Relaxed structures: R-3c Cr2O3(10-11) on R-3m KNdTe2(10-14)

4 cells of Cr2O3(10-11) on 2 of KNdTe2(10-14), with [10-1-2] along [1-210]; the film is strained by −1.9% and −3.5% in the plane and +2.8% along its normal. The learned potential PET-MAD placed the film on the substrate, for up to three pairs of terminations. DFT then relaxed up to 6 Å on each side of the interface, with the rest of the substrate held and the rest of the film rigid, and the same atoms of each slab alone.

The interface (72 Cr, 14 K, 14 Nd, 108 O and 28 Te atoms), relaxed in r2SCAN+rVV10:
236
Lattice="9.1912 0 0 0 9.6962 0 0 0 56" pbc="T T F"
Te 2.303 8.787 7.342
Te 6.899 8.787 7.342
K 0.006 6.153 7.511
K 4.601 6.153 7.511
Te 2.299 3.461 7.669
Te 6.895 3.461 7.669
Nd 0.003 1.187 7.753
Nd 4.599 1.187 7.753
Te 4.595 1.319 10.883
Te 9.19 1.319 10.883
Nd 2.298 3.588 10.905
Nd 6.893 3.588 10.905
K 2.298 8.402 10.895
K 6.894 8.402 10.895
Te 4.591 5.808 11.036
Te 9.187 5.808 11.036
Te 2.298 3.623 14.16
Te 6.893 3.623 14.16
K 0 0.984 14.301
K 4.596 0.984 14.301
Nd 0 5.832 14.301
Nd 4.596 5.832 14.301
Te 2.298 8.041 14.442
Te 6.893 8.041 14.442
Te 0 5.801 17.491
Te 4.596 5.801 17.491
K 2.298 3.162 17.632
K 6.893 3.162 17.632
Nd 2.298 8.01 17.632
Nd 6.893 8.01 17.632
Te 0 0.523 17.773
Te 4.596 0.523 17.773
Te 2.298 7.979 20.822
Te 6.893 7.979 20.822
Nd 0 0.492 20.963
Nd 4.596 0.492 20.963
K 0 5.34 20.963
K 4.596 5.34 20.963
Te 2.298 2.701 21.104
Te 6.893 2.701 21.104
Te 0.032 0.467 24.163
Te 4.639 0.487 24.18
Nd 2.298 2.694 24.233
Nd 6.976 2.709 24.259
Te 4.653 4.891 24.343
K 2.312 7.511 24.347
K 6.959 7.533 24.373
Te 0.038 4.871 24.6
Te 2.376 2.58 27.373
Te 7.048 2.601 27.495
Nd 4.681 4.824 27.513
K 0.08 9.631 27.746
K 4.54 0.007 27.909
Te 2.217 6.81 27.963
Te 6.965 7.138 28
Nd 9.156 4.717 28.309
O 5.07 4.524 29.647
O 1.877 0.091 29.717
Cr 1.984 1.912 30.012
O 5.804 1.397 30.058
O 1.393 3.93 30.065
Cr 6.441 3.152 30.226
Cr 2.397 5.604 30.428
Cr 7.153 8.174 30.513
O 8.054 4.585 30.569
O 8.563 9.3 30.686
O 3.731 6.963 30.799
O 3.525 2.253 30.93
Cr 1.351 8.624 31.04
Cr 4.67 0.754 31.304
Cr 0.054 3.252 31.301
Cr 4.891 5.487 31.296
O 1.114 6.489 31.527
O 5.695 8.773 31.599
O 1.031 1.603 31.678
O 5.676 3.817 31.815
O 7.696 2.31 31.912
O 3.228 4.819 32.047
O 7.552 7.088 31.95
O 3.045 9.447 32.04
Cr 8.602 5.592 32.309
Cr 8.624 0.655 32.364
Cr 4.051 7.905 32.462
Cr 3.996 3.112 32.55
O 0.689 8.903 32.844
O 0.633 4.089 32.867
O 5.173 1.571 32.95
O 5.221 6.421 32.951
Cr 1.875 0.705 33.295
Cr 6.52 3.053 33.323
Cr 1.878 5.586 33.25
Cr 6.469 7.944 33.283
O 2.702 2.387 33.74
O 7.356 4.792 33.661
O 2.73 7.228 33.709
O 7.342 9.631 33.674
O 0.224 6.32 34.04
O 0.227 1.463 34.109
O 4.853 8.707 34.146
O 4.887 3.838 34.201
Cr 1.082 7.989 34.535
Cr 5.688 0.681 34.573
Cr 1.067 3.145 34.551
Cr 5.701 5.535 34.576
O 6.926 2.18 35.007
O 2.294 4.659 34.952
O 6.917 7.055 34.973
O 2.306 9.485 34.977
Cr 8.18 5.536 35.334
Cr 8.178 0.678 35.357
Cr 3.568 3.111 35.384
Cr 3.575 7.957 35.372
O 4.379 1.391 35.808
O 8.974 3.815 35.808
O 4.379 6.239 35.808
O 8.974 8.663 35.808
O 1.941 2.355 36.203
O 6.537 4.779 36.203
O 1.941 7.204 36.203
O 6.537 9.628 36.203
Cr 2.687 0.72 36.668
Cr 7.282 3.144 36.668
Cr 2.687 5.568 36.668
Cr 7.282 7.992 36.668
O 8.594 1.596 37.042
O 3.998 4.02 37.042
O 8.594 6.444 37.042
O 3.998 8.868 37.042
Cr 5.328 0.575 37.481
Cr 0.733 2.999 37.481
Cr 5.328 5.423 37.481
Cr 0.733 7.847 37.481
O 6.06 2.325 37.882
O 1.464 4.749 37.882
O 6.06 7.173 37.882
O 1.464 9.597 37.882
O 3.62 1.42 38.327
O 8.215 3.844 38.327
O 3.62 6.268 38.327
O 8.215 8.692 38.327
Cr 8.946 0.748 38.728
Cr 4.351 3.172 38.728
Cr 8.946 5.596 38.728
Cr 4.351 8.02 38.728
O 1.083 2.151 39.168
O 5.679 4.575 39.168
O 1.083 6.999 39.168
O 5.679 9.423 39.168
Cr 2.397 0.604 39.542
Cr 6.992 3.028 39.542
Cr 2.397 5.452 39.542
Cr 6.992 7.877 39.542
O 7.736 1.391 40.005
O 3.14 3.815 40.005
O 7.736 6.239 40.005
O 3.14 8.663 40.005
O 5.298 2.355 40.4
O 0.703 4.779 40.4
O 5.298 7.204 40.4
O 0.703 9.628 40.4
Cr 6.044 0.72 40.866
Cr 1.448 3.144 40.866
Cr 6.044 5.568 40.866
Cr 1.448 7.992 40.866
O 2.76 1.596 41.239
O 7.355 4.02 41.239
O 2.76 6.444 41.239
O 7.355 8.868 41.239
Cr 8.685 0.575 41.678
Cr 4.09 2.999 41.678
Cr 8.685 5.423 41.678
Cr 4.09 7.847 41.678
O 0.226 2.325 42.08
O 4.821 4.749 42.08
O 0.226 7.173 42.08
O 4.821 9.597 42.08
O 6.977 1.42 42.525
O 2.381 3.844 42.525
O 6.977 6.268 42.525
O 2.381 8.692 42.525
Cr 3.112 0.748 42.925
Cr 7.708 3.172 42.925
Cr 3.112 5.596 42.925
Cr 7.708 8.02 42.925
O 4.452 2.134 43.315
O 9.047 4.558 43.315
O 4.452 6.982 43.315
O 9.047 9.406 43.315
Cr 5.777 0.692 43.808
Cr 1.181 3.116 43.808
Cr 5.777 5.54 43.808
Cr 1.181 7.964 43.808
O 1.886 1.435 44.202
O 6.482 3.859 44.202
O 1.886 6.283 44.202
O 6.482 8.707 44.202
O 8.659 2.388 44.66
O 4.064 4.812 44.66
O 8.659 7.237 44.66
O 4.064 9.661 44.66
Cr 0.175 0.675 44.903
Cr 4.771 3.099 44.903
Cr 0.175 5.523 44.903
Cr 4.771 7.947 44.903
O 6.101 1.707 45.458
O 1.506 4.131 45.458
O 6.101 6.556 45.458
O 1.506 8.979 45.458
Cr 2.844 0.672 46.015
Cr 7.439 3.096 46.015
Cr 2.844 5.52 46.015
Cr 7.439 7.944 46.015
O 3.643 2.335 46.16
O 8.238 4.759 46.16
O 3.643 7.183 46.16
O 8.238 9.607 46.16
O 1.239 1.572 46.919
O 5.835 3.996 46.919
O 1.239 6.42 46.919
O 5.835 8.845 46.919
Cr 6.085 0.95 47.238
Cr 1.489 3.374 47.238
Cr 6.085 5.798 47.238
Cr 1.489 8.222 47.238
O 7.645 1.959 47.627
O 3.05 4.383 47.627
O 7.645 6.807 47.627
O 3.05 9.231 47.627
Cr 8.976 0.71 47.76
Cr 4.381 3.134 47.76
Cr 8.976 5.558 47.76
Cr 4.381 7.982 47.76
O 4.963 1.626 48.499
O 0.367 4.051 48.499
O 4.963 6.474 48.499
O 0.367 8.899 48.499

The strained slab of R-3c Cr2O3(10-11) alone (72 Cr and 108 O atoms), relaxed in r2SCAN+rVV10:
180
Lattice="9.1912 0 0 0 9.6962 0 0 0 32" pbc="T T F"
O 6.066 2.042 6.786
O 1.47 4.466 6.786
O 6.066 6.89 6.786
O 1.47 9.314 6.786
Cr 2.278 1.09 7.381
Cr 6.873 3.514 7.381
Cr 2.278 5.938 7.381
Cr 6.873 8.362 7.381
O 8.145 0.196 7.641
O 3.55 2.62 7.641
O 8.145 5.044 7.641
O 3.55 7.468 7.641
Cr 4.904 1.355 8.027
Cr 0.308 3.78 8.027
Cr 4.904 6.204 8.027
Cr 0.308 8.628 8.027
O 1.045 1.988 8.454
O 5.64 4.412 8.454
O 1.045 6.836 8.454
O 5.64 9.26 8.454
O 3.211 0.449 8.896
O 7.807 2.873 8.896
O 3.211 5.297 8.896
O 7.807 7.721 8.896
Cr 8.582 1.157 9.244
Cr 3.986 3.581 9.244
Cr 8.582 6.005 9.244
Cr 3.986 8.429 9.244
O 5.227 2.108 9.734
O 0.632 4.532 9.734
O 5.227 6.956 9.734
O 0.632 9.38 9.734
Cr 1.872 1.198 10.138
Cr 6.468 3.623 10.138
Cr 1.872 6.047 10.138
Cr 6.468 8.471 10.138
O 7.304 0.459 10.54
O 2.709 2.883 10.54
O 7.304 5.308 10.54
O 2.709 7.731 10.54
O 0.239 1.943 10.962
O 4.835 4.367 10.962
O 0.239 6.791 10.962
O 4.835 9.215 10.962
Cr 5.658 1.203 11.399
Cr 1.062 3.627 11.399
Cr 5.658 6.051 11.399
Cr 1.062 8.475 11.399
O 2.29 0.293 11.819
O 6.886 2.717 11.819
O 2.29 5.141 11.819
O 6.886 7.565 11.819
Cr 8.154 1.195 12.199
Cr 3.558 3.619 12.199
Cr 8.154 6.043 12.199
Cr 3.558 8.467 12.199
O 4.357 1.902 12.646
O 8.953 4.326 12.646
O 4.357 6.75 12.646
O 8.953 9.174 12.646
O 6.515 0.442 13.041
O 1.92 2.866 13.041
O 6.515 5.29 13.041
O 1.92 7.714 13.041
Cr 2.665 1.23 13.507
Cr 7.261 3.654 13.507
Cr 2.665 6.079 13.507
Cr 7.261 8.502 13.507
O 8.572 2.107 13.88
O 3.977 4.531 13.88
O 8.572 6.955 13.88
O 3.977 9.379 13.88
Cr 5.307 1.085 14.319
Cr 0.711 3.509 14.319
Cr 5.307 5.934 14.319
Cr 0.711 8.357 14.319
O 1.443 0.411 14.721
O 6.038 2.835 14.721
O 1.443 5.26 14.721
O 6.038 7.684 14.721
O 3.598 1.93 15.165
O 8.194 4.354 15.165
O 3.598 6.778 15.165
O 8.194 9.202 15.165
Cr 8.925 1.258 15.566
Cr 4.329 3.682 15.566
Cr 8.925 6.106 15.566
Cr 4.329 8.53 15.566
O 5.657 0.237 16.006
O 1.062 2.661 16.006
O 5.657 5.085 16.006
O 1.062 7.509 16.006
Cr 2.376 1.115 16.38
Cr 6.971 3.539 16.38
Cr 2.376 5.963 16.38
Cr 6.971 8.387 16.38
O 7.714 1.902 16.843
O 3.119 4.326 16.843
O 7.714 6.75 16.843
O 3.119 9.174 16.843
O 0.681 0.442 17.238
O 5.277 2.866 17.238
O 0.681 5.29 17.238
O 5.277 7.714 17.238
Cr 6.022 1.23 17.704
Cr 1.427 3.654 17.704
Cr 6.022 6.079 17.704
Cr 1.427 8.502 17.704
O 2.738 2.107 18.077
O 7.334 4.531 18.077
O 2.738 6.955 18.077
O 7.334 9.379 18.077
Cr 8.664 1.085 18.517
Cr 4.068 3.509 18.517
Cr 8.664 5.934 18.517
Cr 4.068 8.357 18.517
O 4.8 0.411 18.918
O 0.204 2.835 18.918
O 4.8 5.26 18.918
O 0.204 7.684 18.918
O 6.955 1.93 19.363
O 2.36 4.354 19.363
O 6.955 6.778 19.363
O 2.36 9.202 19.363
Cr 3.091 1.258 19.763
Cr 7.686 3.682 19.763
Cr 3.091 6.106 19.763
Cr 7.686 8.53 19.763
O 9.026 0.221 20.153
O 4.43 2.645 20.153
O 9.026 5.069 20.153
O 4.43 7.493 20.153
Cr 5.755 1.202 20.646
Cr 1.16 3.626 20.646
Cr 5.755 6.05 20.646
Cr 1.16 8.475 20.646
O 1.865 1.945 21.04
O 6.46 4.369 21.04
O 1.865 6.793 21.04
O 6.46 9.217 21.04
O 4.042 0.475 21.498
O 8.638 2.899 21.498
O 4.042 5.323 21.498
O 8.638 7.747 21.498
Cr 0.154 1.185 21.742
Cr 4.749 3.609 21.742
Cr 0.154 6.033 21.742
Cr 4.749 8.457 21.742
O 6.08 2.218 22.296
O 1.485 4.642 22.296
O 6.08 7.066 22.296
O 1.485 9.49 22.296
Cr 2.822 1.182 22.853
Cr 7.418 3.606 22.853
Cr 2.822 6.03 22.853
Cr 7.418 8.454 22.853
O 8.217 0.421 22.999
O 3.621 2.845 22.999
O 8.217 5.269 22.999
O 3.621 7.694 22.999
O 1.218 2.083 23.757
O 5.813 4.507 23.757
O 1.218 6.931 23.757
O 5.813 9.355 23.757
Cr 6.064 1.46 24.076
Cr 1.468 3.885 24.076
Cr 6.064 6.309 24.076
Cr 1.468 8.733 24.076
O 3.028 0.045 24.466
O 7.624 2.469 24.466
O 3.028 4.893 24.466
O 7.624 7.317 24.466
Cr 8.955 1.22 24.598
Cr 4.359 3.644 24.598
Cr 8.955 6.069 24.598
Cr 4.359 8.492 24.598
O 4.942 2.137 25.338
O 0.346 4.561 25.338
O 4.942 6.985 25.338
O 0.346 9.409 25.338
